Relaxed structures from a DFT study of Ta at the coincidence interface of Mo(110) with O-terminated α-quartz SiO2(0001)

They can include metastable forms and reference structures, such as a clean host or a free molecule. Learned potentials proposed many of the starting structures, and made any amorphous part.

A slab (Mo100O72Si30Ta, net moment 3.5 μB), relaxed in r2SCAN with the first 35 atoms held:
203
Lattice="-5.4572 7.7176 0 -11.8239 -5.1451 0 0 0 35.64" pbc="T T F"
Si -12.531 -2.792 15.338
Si -7.523 -2.19 15.453
Si -14.877 1.474 15.468
Si -10.098 1.715 15.466
Si -5.642 1.717 15.479
Si -8.305 5.784 15.452
O -11.284 -2.181 16.149
O -13.486 1.748 16.289
O -7.02 1.66 16.337
O -9.639 5.588 16.342
O -8.462 -3.113 16.423
O -1.855 1.932 16.425
O -6.837 -1.115 16.478
O -10.925 0.724 16.47
O -9.459 2.805 16.505
O -16.039 1.476 16.639
O -4.506 1.902 16.625
O -7.241 6.363 16.605
Mo -7.851 2.904 17.947
Mo -13.236 3.101 17.922
Mo -7.103 0.399 17.982
Mo -1.542 0.508 18.017
Mo -12.432 0.595 17.952
Mo -11.426 -2.147 18.101
Mo -5.852 -2.061 18.081
Mo -5.995 5.548 18.121
Mo -8.857 -2.112 18.238
Mo -9.684 0.322 18.194
Mo -16.141 3.01 18.227
Mo -5.123 3.145 18.238
Mo -2.332 3.076 18.17
Mo -10.656 3.222 18.189
Mo -8.697 5.745 18.187
Mo -15.092 0.411 18.263
Mo -4.177 0.569 18.258
O -3.887 0.281 6.489
O -6.859 4.26 6.543
O -13.824 -0.553 6.608
O -9.393 -0.781 6.69
O -11.232 -4.003 6.813
O -12.02 2.916 6.927
O -3.333 3.763 7.004
O -8.003 1.274 7.316
O -9.92 -3.288 7.416
O -9.958 5.656 7.544
O -5.911 -2.207 7.768
Si -3.975 -0.501 7.883
Si -8.971 0.088 7.991
O -8.26 2.531 7.99
Si -6.903 3.516 7.964
Si -13.981 -1.16 8.093
Si -11.825 3.93 8.134
Si -10.668 -4.452 8.261
O -5.564 2.691 8.344
O -15.462 1.844 8.548
O -13.082 -2.359 8.65
O -2.563 -0.825 8.64
O -10.204 0.738 8.816
O -4.871 0.25 9.014
O -13.184 4.333 8.97
O -8.111 -0.751 9.072
O -10.795 3.3 9.225
O -7.202 4.45 9.262
O -14.232 -0.262 9.404
O -11.473 -4.1 9.622
Si -5.306 1.69 9.576
Si -7.91 5.78 9.808
Si -7.825 -2.08 9.921
Si -15.125 0.99 9.876
Si -10.449 1.889 9.912
Si -12.438 -2.867 10.034
O -9.354 5.405 10.41
O -6.64 1.543 10.455
O -4.191 2.333 10.563
O -4.631 5.59 10.606
O -6.484 -1.938 10.799
O -11.574 -1.733 10.807
O -11.696 1.45 10.848
O -14.292 1.87 10.943
O -9.183 2.038 10.905
O -9.025 -2.3 10.971
O -1.721 1.794 11.102
O -7.071 6.388 11.054
Si -5.055 -2.097 11.48
Si -7.753 1.779 11.565
Si -3.104 2.328 11.738
Si -5.653 6.102 11.741
Si -10.322 -1.903 11.811
Si -12.938 1.744 11.807
O -4.792 -0.741 12.314
O -16.898 2.285 12.415
O -2.979 3.819 12.37
O -7.728 0.448 12.498
O -7.441 3.041 12.53
O -10.475 4.389 12.547
O -12.764 3.136 12.631
O -10.126 -0.534 12.662
O -10.542 -3.06 12.905
O -13.062 0.55 12.896
O -3.478 1.389 12.995
O -5.821 5.047 12.954
Si -13.954 -0.615 13.542
Si -8.799 -0.183 13.512
Si -4.158 0.045 13.539
Si -11.521 3.65 13.52
Si -10.945 -4.451 13.56
Si -6.673 3.887 13.648
O -8.306 -1.534 14.227
O -13.037 -1.719 14.263
O -3.034 -0.809 14.324
O -10.913 2.356 14.258
O -15.162 2.643 14.403
O -5.639 2.991 14.503
O -12.146 -4.182 14.612
O -5.335 0.403 14.608
O -14.885 0.048 14.709
O -8.981 0.843 14.735
O -7.734 4.464 14.744
O -11.863 4.625 14.754
Mo -11.515 1.796 20.226
Mo -8.726 1.765 20.245
Mo -12.398 -3.367 20.339
Mo -9.655 -3.392 20.313
Mo -13.249 -0.811 20.317
Mo -10.595 -0.781 20.329
Mo -7.819 -0.831 20.332
Mo -5.132 -0.785 20.29
Mo -14.177 1.759 20.283
Mo -6.052 1.794 20.287
Mo -3.265 1.771 20.311
Mo -9.641 4.336 20.303
Mo -12.405 4.38 20.335
Mo -6.947 4.356 20.297
Mo -4.183 4.353 20.349
Mo -5.145 6.934 20.295
Mo -2.356 -0.797 20.37
Mo -8.76 -2.071 22.546
Mo -6.012 -2.095 22.535
Mo -15.112 0.493 22.542
Mo -12.375 0.491 22.548
Mo -9.671 0.497 22.515
Mo -6.933 0.484 22.537
Mo -13.287 3.06 22.538
Mo -10.554 3.055 22.525
Mo -7.842 3.055 22.537
Mo -8.757 5.638 22.541
Mo -11.468 -2.102 22.567
Mo -4.207 0.489 22.555
Mo -1.475 0.488 22.555
Mo -5.111 3.048 22.552
Mo -16.02 3.054 22.552
Mo -2.372 3.067 22.56
Mo -6.018 5.622 22.564
Mo -12.382 -3.369 24.791
Mo -9.651 -3.377 24.785
Mo -13.293 -0.805 24.773
Mo -10.561 -0.804 24.788
Mo -7.843 -0.797 24.759
Mo -5.104 -0.798 24.773
Mo -2.38 -0.789 24.793
Mo -14.2 1.781 24.764
Mo -11.469 1.771 24.761
Mo -8.749 1.773 24.76
Mo -6.023 1.776 24.764
Mo -3.29 1.771 24.786
Mo -12.385 4.346 24.753
Mo -9.656 4.346 24.764
Mo -4.201 4.333 24.773
Mo -6.937 4.351 24.762
Mo -5.109 6.928 24.781
Mo -11.478 -2.091 27.04
Mo -8.738 -2.097 27.017
Mo -6.021 -2.08 27.002
Ta -15.112 0.486 26.994
Mo -12.373 0.496 27.009
Mo -9.672 0.475 27.024
Mo -6.928 0.486 27.006
Mo -4.208 0.5 27.019
Mo -1.468 0.495 27.046
Mo -7.839 3.044 27.012
Mo -16.049 3.093 27.047
Mo -13.284 3.054 27.006
Mo -10.567 3.078 27.01
Mo -5.119 3.068 27.004
Mo -8.732 5.644 27.028
Mo -6.03 5.626 27.014
Mo -2.352 3.028 27.05
Mo -9.577 -3.346 29.11
Mo -10.543 -0.773 29.098
Mo -7.802 -0.768 29.131
Mo -5.148 -0.829 29.134
Mo -2.405 -0.816 29.099
Mo -13.31 -0.702 29.11
Mo -11.473 1.82 29.143
Mo -8.754 1.772 29.138
Mo -6.007 1.766 29.143
Mo -3.369 1.757 29.115
Mo -6.928 4.3 29.147
Mo -12.396 4.355 29.145
Mo -9.651 4.351 29.136
Mo -5.092 6.824 29.11
Mo -14.153 1.779 29.165
Mo -4.246 4.345 29.166

A slab (Mo100O72Si30Ta, net moment 3.5 μB), relaxed in r2SCAN with the first 35 atoms held:
203
Lattice="-5.4572 7.7176 0 -11.8239 -5.1451 0 0 0 35.64" pbc="T T F"
Si -12.531 -2.792 15.338
Si -7.523 -2.19 15.453
Si -14.877 1.474 15.468
Si -10.098 1.715 15.466
Si -5.642 1.717 15.479
Si -8.305 5.784 15.452
O -11.284 -2.181 16.149
O -13.486 1.748 16.289
O -7.02 1.66 16.337
O -9.639 5.588 16.342
O -8.462 -3.113 16.423
O -1.855 1.932 16.425
O -6.837 -1.115 16.478
O -10.925 0.724 16.47
O -9.459 2.805 16.505
O -16.039 1.476 16.639
O -4.506 1.902 16.625
O -7.241 6.363 16.605
Mo -7.851 2.904 17.947
Mo -13.236 3.101 17.922
Mo -7.103 0.399 17.982
Mo -1.542 0.508 18.017
Mo -12.432 0.595 17.952
Mo -11.426 -2.147 18.101
Mo -5.852 -2.061 18.081
Mo -5.995 5.548 18.121
Mo -8.857 -2.112 18.238
Mo -9.684 0.322 18.194
Mo -16.141 3.01 18.227
Mo -5.123 3.145 18.238
Mo -2.332 3.076 18.17
Mo -10.656 3.222 18.189
Mo -8.697 5.745 18.187
Mo -15.092 0.411 18.263
Mo -4.177 0.569 18.258
O -3.889 0.283 6.489
O -6.861 4.258 6.543
O -13.827 -0.554 6.609
O -9.39 -0.785 6.69
O -11.235 -4.005 6.813
O -12.023 2.918 6.926
O -3.336 3.762 7.006
O -8.007 1.275 7.314
O -9.923 -3.288 7.415
O -9.96 5.657 7.542
O -5.913 -2.206 7.769
Si -3.977 -0.501 7.882
Si -8.973 0.087 7.991
O -8.26 2.531 7.993
Si -6.903 3.515 7.964
Si -13.983 -1.161 8.094
Si -11.827 3.931 8.134
Si -10.669 -4.453 8.26
O -5.565 2.69 8.345
O -15.462 1.843 8.547
O -2.564 -0.825 8.639
O -13.083 -2.36 8.651
O -10.207 0.739 8.814
O -4.872 0.25 9.014
O -13.187 4.335 8.97
O -8.113 -0.748 9.074
O -10.798 3.3 9.224
O -7.201 4.451 9.262
O -14.231 -0.261 9.404
O -11.473 -4.101 9.623
Si -5.306 1.689 9.577
Si -7.91 5.78 9.808
Si -7.825 -2.079 9.922
Si -15.125 0.99 9.875
Si -10.45 1.889 9.911
Si -12.438 -2.868 10.034
O -9.354 5.404 10.41
O -6.638 1.544 10.457
O -4.188 2.332 10.561
O -4.631 5.59 10.606
O -6.484 -1.938 10.798
O -11.574 -1.733 10.806
O -11.696 1.451 10.848
O -14.293 1.871 10.944
O -9.183 2.037 10.903
O -9.024 -2.3 10.973
O -1.719 1.794 11.105
O -7.071 6.389 11.053
Si -5.055 -2.098 11.48
Si -7.754 1.778 11.565
Si -3.103 2.328 11.738
Si -5.653 6.101 11.74
Si -10.323 -1.903 11.811
Si -12.939 1.744 11.807
O -4.793 -0.743 12.315
O -16.898 2.282 12.416
O -2.979 3.818 12.371
O -7.73 0.446 12.496
O -7.444 3.039 12.533
O -10.475 4.387 12.546
O -12.765 3.136 12.632
O -10.128 -0.535 12.663
O -10.544 -3.061 12.904
O -13.063 0.55 12.896
O -3.479 1.388 12.995
O -5.823 5.044 12.951
Si -13.954 -0.615 13.542
Si -8.801 -0.183 13.512
Si -4.159 0.045 13.539
Si -11.521 3.65 13.52
Si -10.945 -4.451 13.56
Si -6.675 3.886 13.647
O -8.307 -1.534 14.228
O -13.037 -1.719 14.263
O -3.034 -0.809 14.324
O -10.914 2.356 14.259
O -15.162 2.643 14.403
O -5.64 2.991 14.503
O -12.146 -4.183 14.613
O -5.335 0.403 14.608
O -14.885 0.048 14.709
O -8.981 0.844 14.734
O -7.734 4.464 14.744
O -11.862 4.626 14.753
Mo -11.515 1.796 20.226
Mo -8.726 1.765 20.245
Mo -12.398 -3.366 20.339
Mo -9.656 -3.392 20.311
Mo -13.25 -0.811 20.316
Mo -10.595 -0.781 20.33
Mo -7.819 -0.831 20.333
Mo -5.132 -0.786 20.291
Mo -14.176 1.76 20.282
Mo -6.051 1.795 20.289
Mo -3.266 1.77 20.311
Mo -9.641 4.336 20.303
Mo -12.406 4.379 20.338
Mo -6.947 4.356 20.296
Mo -4.183 4.353 20.348
Mo -5.145 6.934 20.294
Mo -2.355 -0.796 20.37
Mo -8.76 -2.068 22.548
Mo -6.011 -2.095 22.535
Mo -15.112 0.492 22.543
Mo -12.374 0.492 22.549
Mo -9.671 0.498 22.517
Mo -6.934 0.483 22.538
Mo -5.113 3.048 22.55
Mo -13.287 3.06 22.535
Mo -10.553 3.055 22.525
Mo -7.841 3.055 22.538
Mo -8.756 5.636 22.543
Mo -11.47 -2.102 22.564
Mo -4.206 0.488 22.555
Mo -1.475 0.485 22.553
Mo -16.017 3.055 22.551
Mo -2.374 3.068 22.561
Mo -6.016 5.622 22.562
Mo -12.38 -3.366 24.793
Mo -9.652 -3.379 24.781
Mo -13.297 -0.801 24.77
Mo -10.563 -0.8 24.794
Mo -7.838 -0.797 24.757
Mo -5.107 -0.798 24.772
Mo -2.377 -0.793 24.79
Mo -14.205 1.772 24.775
Mo -11.475 1.771 24.761
Mo -8.748 1.773 24.756
Mo -6.019 1.777 24.761
Mo -3.291 1.773 24.782
Mo -12.385 4.342 24.753
Mo -9.658 4.345 24.762
Mo -6.933 4.349 24.766
Mo -4.196 4.343 24.784
Mo -5.107 6.92 24.78
Mo -11.489 -2.091 27.028
Mo -8.74 -2.103 27.011
Mo -6.021 -2.083 26.995
Mo -15.112 0.486 26.985
Mo -12.396 0.49 27.005
Mo -9.667 0.475 27.012
Mo -6.935 0.492 27.017
Mo -4.203 0.499 27.01
Mo -1.466 0.491 27.034
Mo -2.36 3.047 27.037
Mo -16.041 3.074 27.034
Mo -13.291 3.053 26.994
Mo -10.562 3.066 27.022
Mo -7.831 3.054 27.001
Mo -5.112 3.072 26.998
Mo -8.736 5.642 27.024
Mo -6.009 5.635 27.005
Mo -9.593 -3.349 29.091
Mo -10.534 -0.756 29.087
Mo -7.789 -0.803 29.136
Mo -5.139 -0.832 29.132
Mo -2.394 -0.817 29.087
Mo -13.33 -0.71 29.102
Mo -14.175 1.763 29.13
Mo -11.504 1.812 29.139
Mo -5.98 1.769 29.145
Mo -3.351 1.753 29.095
Mo -6.934 4.295 29.146
Mo -12.41 4.353 29.143
Mo -9.656 4.373 29.138
Mo -4.226 4.37 29.133
Mo -5.09 6.822 29.099
Ta -8.745 1.774 29.245

A slab (Mo100O72Si30Ta, net moment 3.5 μB), relaxed in r2SCAN with the first 35 atoms held:
203
Lattice="-5.4572 7.7176 0 -11.8239 -5.1451 0 0 0 35.64" pbc="T T F"
Si -12.531 -2.792 15.338
Si -7.523 -2.19 15.453
Si -14.877 1.474 15.468
Si -10.098 1.715 15.466
Si -5.642 1.717 15.479
Si -8.305 5.784 15.452
O -11.284 -2.181 16.149
O -13.486 1.748 16.289
O -7.02 1.66 16.337
O -9.639 5.588 16.342
O -8.462 -3.113 16.423
O -1.855 1.932 16.425
O -6.837 -1.115 16.478
O -10.925 0.724 16.47
O -9.459 2.805 16.505
O -16.039 1.476 16.639
O -4.506 1.902 16.625
O -7.241 6.363 16.605
Mo -7.851 2.904 17.947
Mo -13.236 3.101 17.922
Mo -7.103 0.399 17.982
Mo -1.542 0.508 18.017
Mo -12.432 0.595 17.952
Mo -11.426 -2.147 18.101
Mo -5.852 -2.061 18.081
Mo -5.995 5.548 18.121
Mo -8.857 -2.112 18.238
Mo -9.684 0.322 18.194
Mo -16.141 3.01 18.227
Mo -5.123 3.145 18.238
Mo -2.332 3.076 18.17
Mo -10.656 3.222 18.189
Mo -8.697 5.745 18.187
Mo -15.092 0.411 18.263
Mo -4.177 0.569 18.258
O -3.885 0.285 6.489
O -6.86 4.261 6.543
O -13.826 -0.551 6.609
O -9.393 -0.782 6.691
O -11.233 -4.004 6.813
O -12.019 2.92 6.925
O -3.335 3.763 7.005
O -8.003 1.274 7.316
O -9.922 -3.288 7.415
O -9.958 5.659 7.542
O -5.911 -2.204 7.77
Si -3.975 -0.499 7.882
Si -8.972 0.088 7.991
O -8.261 2.532 7.99
Si -6.903 3.516 7.964
Si -13.982 -1.159 8.093
Si -11.825 3.932 8.134
Si -10.668 -4.453 8.261
O -5.565 2.691 8.344
O -15.461 1.844 8.548
O -13.081 -2.358 8.649
O -2.563 -0.824 8.641
O -10.206 0.74 8.814
O -4.871 0.251 9.014
O -13.185 4.334 8.969
O -8.114 -0.749 9.074
O -10.796 3.301 9.225
O -7.203 4.451 9.262
O -14.233 -0.262 9.405
O -11.473 -4.1 9.622
Si -5.307 1.691 9.576
Si -7.911 5.781 9.808
Si -7.826 -2.08 9.921
Si -15.125 0.99 9.876
Si -10.45 1.89 9.912
Si -12.438 -2.867 10.034
O -9.355 5.406 10.41
O -6.64 1.544 10.455
O -4.191 2.334 10.562
O -4.632 5.591 10.606
O -6.485 -1.938 10.798
O -11.575 -1.733 10.807
O -11.696 1.451 10.848
O -14.293 1.87 10.944
O -9.183 2.038 10.904
O -9.025 -2.302 10.972
O -1.721 1.794 11.102
O -7.072 6.388 11.054
Si -5.056 -2.097 11.48
Si -7.753 1.778 11.565
Si -3.104 2.328 11.737
Si -5.654 6.102 11.741
Si -10.323 -1.904 11.811
Si -12.938 1.744 11.807
O -4.793 -0.742 12.315
O -16.898 2.284 12.415
O -2.979 3.819 12.37
O -7.729 0.448 12.497
O -7.442 3.04 12.532
O -10.475 4.388 12.546
O -12.764 3.136 12.632
O -10.127 -0.534 12.662
O -10.543 -3.06 12.905
O -13.062 0.55 12.896
O -3.478 1.388 12.995
O -5.822 5.046 12.953
Si -13.954 -0.615 13.542
Si -8.8 -0.183 13.512
Si -4.158 0.045 13.539
Si -11.521 3.65 13.52
Si -10.945 -4.451 13.56
Si -6.674 3.887 13.648
O -8.306 -1.534 14.227
O -13.037 -1.719 14.264
O -3.034 -0.809 14.323
O -10.913 2.356 14.258
O -15.162 2.643 14.403
O -5.639 2.991 14.503
O -12.146 -4.182 14.613
O -5.335 0.403 14.608
O -14.885 0.048 14.709
O -8.981 0.843 14.735
O -7.734 4.464 14.744
O -11.862 4.626 14.754
Mo -11.514 1.795 20.224
Mo -8.726 1.764 20.244
Mo -12.398 -3.368 20.34
Mo -9.655 -3.389 20.312
Mo -13.25 -0.812 20.318
Mo -10.596 -0.782 20.329
Mo -7.818 -0.83 20.332
Mo -5.132 -0.787 20.29
Mo -14.177 1.759 20.282
Mo -6.05 1.795 20.288
Mo -3.266 1.77 20.312
Mo -9.64 4.336 20.303
Mo -12.406 4.378 20.336
Mo -6.947 4.356 20.295
Mo -4.183 4.353 20.349
Mo -5.144 6.934 20.295
Mo -2.355 -0.796 20.371
Mo -8.761 -2.072 22.544
Mo -6.01 -2.092 22.533
Mo -15.112 0.492 22.546
Mo -12.378 0.492 22.549
Mo -9.67 0.498 22.514
Mo -6.935 0.482 22.534
Mo -13.286 3.062 22.532
Mo -10.554 3.055 22.524
Mo -7.84 3.056 22.537
Mo -8.756 5.638 22.541
Mo -11.469 -2.101 22.567
Mo -4.206 0.49 22.558
Mo -1.474 0.487 22.555
Mo -5.111 3.048 22.552
Mo -16.017 3.051 22.556
Mo -2.374 3.068 22.562
Mo -6.017 5.62 22.567
Mo -12.383 -3.369 24.796
Mo -9.65 -3.381 24.782
Mo -13.294 -0.802 24.77
Mo -10.565 -0.802 24.786
Mo -7.838 -0.794 24.756
Mo -5.107 -0.798 24.768
Mo -2.376 -0.792 24.796
Mo -14.207 1.768 24.784
Mo -11.475 1.769 24.757
Mo -8.747 1.775 24.756
Mo -6.019 1.782 24.767
Mo -3.289 1.774 24.782
Mo -12.389 4.34 24.751
Mo -9.657 4.346 24.76
Mo -4.194 4.342 24.786
Mo -6.932 4.355 24.761
Mo -5.106 6.923 24.78
Mo -11.482 -2.086 27.025
Mo -8.744 -2.101 27.008
Mo -6.02 -2.081 26.996
Mo -15.106 0.489 26.985
Mo -12.388 0.492 27.007
Mo -9.667 0.479 27.014
Mo -6.93 0.483 27.001
Mo -4.208 0.501 27.015
Mo -1.466 0.495 27.029
Mo -7.836 3.049 27.01
Mo -16.043 3.075 27.039
Mo -13.285 3.055 26.997
Mo -10.569 3.072 27.004
Mo -5.117 3.063 26.991
Mo -8.738 5.643 27.019
Mo -5.997 5.626 27.028
Mo -2.365 3.053 27.053
Mo -9.582 -3.338 29.096
Mo -10.537 -0.765 29.081
Mo -7.799 -0.764 29.125
Mo -5.151 -0.833 29.132
Mo -2.411 -0.829 29.084
Mo -13.28 -0.708 29.115
Mo -3.352 1.735 29.111
Mo -14.18 1.756 29.131
Mo -11.469 1.824 29.133
Mo -8.754 1.765 29.136
Mo -6.001 1.771 29.146
Mo -12.404 4.349 29.137
Mo -9.658 4.348 29.129
Mo -6.959 4.302 29.144
Mo -5.104 6.879 29.096
Ta -4.213 4.341 29.23

A slab (Mo100O72Si30Ta, net moment 3.5 μB), relaxed in r2SCAN with the first 35 atoms held:
203
Lattice="-5.4572 7.7176 0 -11.8239 -5.1451 0 0 0 35.64" pbc="T T F"
Si -12.531 -2.792 15.338
Si -7.523 -2.19 15.453
Si -14.877 1.474 15.468
Si -10.098 1.715 15.466
Si -5.642 1.717 15.479
Si -8.305 5.784 15.452
O -11.284 -2.181 16.149
O -13.486 1.748 16.289
O -7.02 1.66 16.337
O -9.639 5.588 16.342
O -8.462 -3.113 16.423
O -1.855 1.932 16.425
O -6.837 -1.115 16.478
O -10.925 0.724 16.47
O -9.459 2.805 16.505
O -16.039 1.476 16.639
O -4.506 1.902 16.625
O -7.241 6.363 16.605
Mo -7.851 2.904 17.947
Mo -13.236 3.101 17.922
Mo -7.103 0.399 17.982
Mo -1.542 0.508 18.017
Mo -12.432 0.595 17.952
Mo -11.426 -2.147 18.101
Mo -5.852 -2.061 18.081
Mo -5.995 5.548 18.121
Mo -8.857 -2.112 18.238
Mo -9.684 0.322 18.194
Mo -16.141 3.01 18.227
Mo -5.123 3.145 18.238
Mo -2.332 3.076 18.17
Mo -10.656 3.222 18.189
Mo -8.697 5.745 18.187
Mo -15.092 0.411 18.263
Mo -4.177 0.569 18.258
O -3.885 0.285 6.49
O -6.859 4.261 6.543
O -13.824 -0.553 6.608
O -9.393 -0.782 6.69
O -11.232 -4.002 6.813
O -12.019 2.919 6.924
O -3.333 3.763 7.003
O -8.003 1.274 7.315
O -9.92 -3.287 7.416
O -9.957 5.659 7.542
O -5.91 -2.205 7.77
Si -3.975 -0.499 7.882
Si -8.971 0.088 7.991
O -8.26 2.531 7.99
Si -6.903 3.516 7.963
Si -13.982 -1.16 8.093
Si -11.824 3.932 8.133
Si -10.668 -4.452 8.261
O -5.565 2.691 8.344
O -15.461 1.844 8.548
O -13.082 -2.359 8.65
O -2.563 -0.824 8.64
O -10.205 0.739 8.815
O -4.871 0.251 9.014
O -13.184 4.334 8.969
O -8.112 -0.75 9.072
O -10.795 3.3 9.224
O -7.203 4.451 9.262
O -14.232 -0.262 9.404
O -11.473 -4.1 9.622
Si -5.306 1.69 9.576
Si -7.91 5.78 9.808
Si -7.825 -2.08 9.921
Si -15.125 0.99 9.875
Si -10.449 1.889 9.912
Si -12.438 -2.868 10.034
O -9.355 5.405 10.409
O -6.639 1.543 10.456
O -4.19 2.333 10.562
O -4.631 5.591 10.606
O -6.485 -1.938 10.799
O -11.575 -1.733 10.807
O -11.696 1.451 10.847
O -14.292 1.87 10.944
O -9.183 2.037 10.905
O -9.025 -2.301 10.97
O -1.721 1.794 11.103
O -7.071 6.388 11.054
Si -5.056 -2.097 11.48
Si -7.753 1.778 11.565
Si -3.104 2.328 11.738
Si -5.653 6.102 11.74
Si -10.323 -1.904 11.811
Si -12.938 1.744 11.807
O -4.792 -0.742 12.314
O -16.898 2.284 12.415
O -2.979 3.819 12.37
O -7.729 0.447 12.497
O -7.442 3.04 12.532
O -10.474 4.388 12.547
O -12.764 3.137 12.631
O -10.127 -0.535 12.662
O -10.542 -3.061 12.904
O -13.062 0.55 12.896
O -3.478 1.389 12.995
O -5.821 5.046 12.952
Si -13.954 -0.615 13.541
Si -8.8 -0.183 13.512
Si -4.159 0.045 13.539
Si -11.521 3.65 13.52
Si -10.945 -4.451 13.559
Si -6.674 3.887 13.647
O -8.306 -1.534 14.227
O -13.037 -1.719 14.263
O -3.034 -0.808 14.324
O -10.913 2.357 14.258
O -15.162 2.643 14.403
O -5.639 2.991 14.503
O -12.146 -4.182 14.612
O -5.335 0.403 14.608
O -14.885 0.048 14.709
O -8.981 0.843 14.734
O -7.734 4.464 14.744
O -11.862 4.626 14.754
Mo -11.514 1.796 20.226
Mo -8.726 1.765 20.245
Mo -12.398 -3.367 20.339
Mo -9.656 -3.391 20.313
Mo -13.249 -0.811 20.318
Mo -10.595 -0.781 20.331
Mo -7.818 -0.831 20.333
Mo -5.132 -0.786 20.291
Mo -14.177 1.76 20.283
Mo -6.05 1.795 20.288
Mo -3.265 1.77 20.31
Mo -9.641 4.336 20.302
Mo -12.406 4.378 20.338
Mo -6.947 4.356 20.295
Mo -4.182 4.354 20.349
Mo -5.145 6.933 20.294
Mo -2.355 -0.796 20.37
Mo -8.76 -2.07 22.548
Mo -6.011 -2.095 22.535
Mo -15.112 0.493 22.543
Mo -12.375 0.492 22.55
Mo -9.67 0.497 22.517
Mo -6.935 0.482 22.538
Mo -5.112 3.047 22.549
Mo -13.286 3.06 22.535
Mo -10.553 3.053 22.526
Mo -7.841 3.056 22.532
Mo -8.757 5.636 22.54
Mo -11.47 -2.101 22.57
Mo -4.207 0.488 22.554
Mo -1.474 0.486 22.553
Mo -16.018 3.055 22.555
Mo -2.373 3.068 22.562
Mo -6.015 5.622 22.562
Mo -12.38 -3.367 24.799
Mo -9.647 -3.381 24.782
Mo -13.298 -0.799 24.771
Mo -10.565 -0.804 24.787
Mo -7.839 -0.799 24.758
Mo -5.107 -0.798 24.769
Mo -2.377 -0.791 24.79
Mo -14.204 1.771 24.78
Mo -11.476 1.768 24.761
Mo -8.75 1.77 24.763
Mo -6.021 1.778 24.759
Mo -3.288 1.774 24.783
Mo -12.387 4.343 24.753
Mo -9.656 4.343 24.76
Mo -4.194 4.344 24.785
Mo -6.934 4.351 24.761
Mo -5.106 6.924 24.779
Mo -11.488 -2.094 27.017
Mo -8.75 -2.094 27.024
Mo -6.021 -2.084 26.997
Mo -15.114 0.487 26.984
Mo -12.382 0.483 27.02
Mo -9.661 0.485 27.009
Mo -6.925 0.49 27.004
Mo -4.207 0.502 27.012
Mo -1.464 0.487 27.038
Mo -13.285 3.048 26.996
Mo -2.362 3.045 27.038
Mo -16.042 3.072 27.037
Mo -10.567 3.074 27.008
Mo -7.831 3.054 27.004
Mo -5.114 3.071 26.994
Mo -8.738 5.642 27.018
Mo -6.011 5.632 27.006
Mo -9.564 -3.378 29.103
Mo -7.788 -0.761 29.136
Mo -5.142 -0.834 29.126
Mo -2.405 -0.819 29.086
Mo -13.358 -0.696 29.115
Mo -14.176 1.762 29.134
Mo -11.468 1.83 29.142
Mo -8.753 1.768 29.147
Mo -6 1.777 29.137
Mo -3.361 1.752 29.1
Mo -6.933 4.303 29.134
Mo -12.396 4.352 29.137
Mo -9.645 4.355 29.132
Mo -4.235 4.363 29.129
Mo -5.088 6.826 29.102
Ta -10.538 -0.758 29.194
